Relaxed surfaces of Pt2Bi3 (R-3)

Miller indices refer to the conventional cell with roughly a = 7.3 Å, c = 16.6 Å. A slab's termination, or an adsorbate's site, needn't be the most stable one. Unless it was free, the lattice is the bulk crystal's, which may come from another functional.

A (0001) slab (36 Bi and 24 Pt atoms), relaxed in r2SCAN:
60
Lattice="7.1725 0 0 0 12.4231 0 0 0 31.6163" pbc="T T F"
Pt 6.755 12.371 7.637
Bi 4.222 12.405 8.247
Bi 1.151 10.3 8.498
Bi 1.071 2.121 8.552
Bi 4.728 4.089 8.673
Bi 1.171 6.172 8.713
Bi 4.649 8.449 8.757
Pt 3.493 1.964 9.992
Pt 7.117 8.297 10.012
Pt 7.092 4.117 10.108
Pt 3.612 6.212 10.058
Pt 3.427 10.605 10.163
Pt 0.315 12.409 10.236
Bi 5.913 1.92 11.404
Bi 2.466 4.106 11.434
Bi 2.343 8.245 11.421
Bi 5.968 10.402 11.363
Bi 5.946 6.297 11.509
Bi 2.387 0.215 11.864
Pt 7.144 4.038 12.94
Pt 3.628 10.291 12.965
Bi 1.281 6.302 14.237
Bi 4.659 4.109 14.321
Bi 4.88 8.158 14.33
Bi 4.849 0.101 14.366
Bi 1.25 2.035 14.434
Bi 1.077 10.269 14.372
Pt 3.553 10.348 15.749
Pt 0 0 15.808
Pt 7.142 4.285 15.756
Pt 3.586 6.212 15.808
Pt 3.62 2.075 15.867
Pt 0.031 8.138 15.861
Bi 6.095 2.154 17.244
Bi 5.922 10.389 17.182
Bi 2.292 4.265 17.287
Bi 2.514 8.314 17.295
Bi 2.324 12.322 17.251
Bi 5.891 6.121 17.379
Pt 3.545 2.132 18.651
Pt 0.028 8.385 18.677
Bi 4.786 12.208 19.752
Bi 1.227 6.126 20.108
Bi 4.829 4.178 20.195
Bi 4.706 8.317 20.182
Bi 1.26 10.503 20.212
Bi 1.204 2.021 20.253
Pt 6.857 0.014 21.38
Pt 3.746 1.818 21.454
Pt 0.081 8.306 21.509
Pt 0.056 4.126 21.605
Pt 3.56 6.211 21.559
Pt 3.68 10.459 21.625
Bi 2.523 3.974 22.859
Bi 6.001 6.251 22.904
Bi 2.444 8.335 22.943
Bi 6.022 2.123 23.118
Bi 6.102 10.302 23.064
Bi 2.95 0.019 23.369
Pt 0.417 0.052 23.979

A (0001) slab (18 Bi and 12 Pt atoms), relaxed in r2SCAN with the first 14 atoms held:
30
Lattice="7.1725 0 0 -3.5862 6.2115 0 0 0 30.2235" pbc="T T F"
Pt 0 0 11.556
Bi 1.243 2.191 12.949
Bi -2.31 4.04 12.949
Bi 1.067 6.192 12.949
Pt 0 0 14.357
Pt 3.586 2.071 14.415
Pt 0 4.141 14.474
Bi 2.31 0.101 15.882
Bi 5.93 1.95 15.882
Bi 2.519 4.161 15.882
Pt 0 4.141 17.275
Bi 4.829 0.121 18.668
Bi 1.277 1.969 18.668
Bi 4.653 4.121 18.668
Bi 4.817 0.006 7.28
Bi 1.183 2.037 7.28
Bi 4.759 4.169 7.28
Pt 0 4.141 8.62
Pt 0 0 8.74
Pt 3.586 2.071 8.65
Bi -1.241 2.161 10.101
Bi 2.335 4.057 10.101
Bi -1.094 6.205 10.101
Pt 3.586 2.071 20.037
Pt 0 4.141 20.072
Pt 0 0 20.163
Bi -1.124 2.105 21.628
Bi 2.325 4.186 21.628
Bi -1.201 6.132 21.628
Pt 3.586 2.071 22.781

A (01-15) slab (24 Bi and 16 Pt atoms), relaxed in r2SCAN with the first 17 atoms held:
40
Lattice="7.1725 0 0 3.5862 11.8271 0 0 0 27.9422" pbc="T T F"
Pt 7.172 2.794 11.519
Bi 5.896 5.375 11.702
Bi 8.24 10.241 12.196
Pt 3.586 0.953 12.469
Bi 2.519 3.492 12.742
Bi 4.863 8.357 13.237
Pt 3.586 10.939 13.419
Bi 5.93 1.556 13.812
Pt 7.172 4.148 13.971
Bi 8.415 6.74 14.131
Pt 7.172 9.183 14.523
Bi 5.896 11.765 14.705
Bi 4.653 4.804 15.2
Pt 3.586 7.343 15.473
Bi 9.692 9.882 15.746
Bi 1.277 2.92 16.24
Pt 7.172 5.502 16.423
Bi 5.245 5.194 8.137
Bi 9.411 8.733 8.599
Bi 8.244 4.082 9.297
Pt 4.431 7.351 9.431
Pt 7.174 6.722 9.599
Bi 6.227 9.35 9.584
Bi 4.87 2.015 10.23
Pt 3.672 4.493 10.343
Pt 3.519 9.515 10.975
Bi 2.264 6.794 11.073
Bi 1.164 0.301 11.179
Bi 5.994 8.012 16.765
Bi 4.957 1.214 17.026
Pt 6.973 10.704 16.959
Pt 3.606 3.622 17.328
Bi 2.427 6.129 17.703
Bi 4.588 10.921 18.4
Pt 7.207 1.705 18.482
Pt 2.771 1.105 18.734
Bi 6.569 4.49 18.996
Pt 4.009 3.895 19.865
Bi 5.052 1.482 20.266
Bi 1.617 2.826 20.555

A (11-23) slab (24 Bi and 16 Pt atoms), relaxed in r2SCAN with the first 20 atoms held:
40
Lattice="7.0606 0 0 -3.4176 11.8769 0 0 0 25.3963" pbc="T T F"
Pt 3.756 7.511 10.268
Bi 4.872 2.943 11.485
Bi 0.193 10.643 11.514
Bi -0.891 6.791 11.662
Pt 6.024 0.318 11.818
Pt 0.225 4.262 11.787
Pt 1.487 8.207 11.756
Bi 1.342 1.733 11.912
Bi 2.639 5.582 12.09
Bi 3.901 9.758 12.061
Pt 3.756 1.014 13.306
Bi 1.455 8.323 14.523
Bi 0.193 4.146 14.552
Bi 6.169 0.294 14.701
Pt 1.487 1.71 14.795
Pt 3.868 9.642 14.826
Pt 2.607 5.698 14.857
Bi 4.985 7.113 14.951
Bi 3.901 3.261 15.099
Bi -0.778 10.961 15.128
Bi 3.154 1.49 7.957
Bi 3.962 5.307 8.324
Bi -2.109 9.334 8.365
Pt 0.14 10.808 8.826
Pt 5.311 2.933 8.854
Pt -0.941 6.895 8.945
Bi 1.389 8.313 8.891
Bi 6.092 0.054 9.048
Bi 0.609 4.636 8.982
Pt 0.903 1.985 9.225
Pt 0.317 6.437 16.349
Bi 1.503 1.71 17.586
Pt 4.951 7.07 17.653
Bi 3.896 9.609 17.651
Bi 4.939 0.649 17.776
Pt 3.853 3.141 17.755
Bi 2.637 5.644 17.758
Pt -0.757 11.037 17.779
Bi -0.916 4.624 18.236
Bi 0.11 8.497 18.357
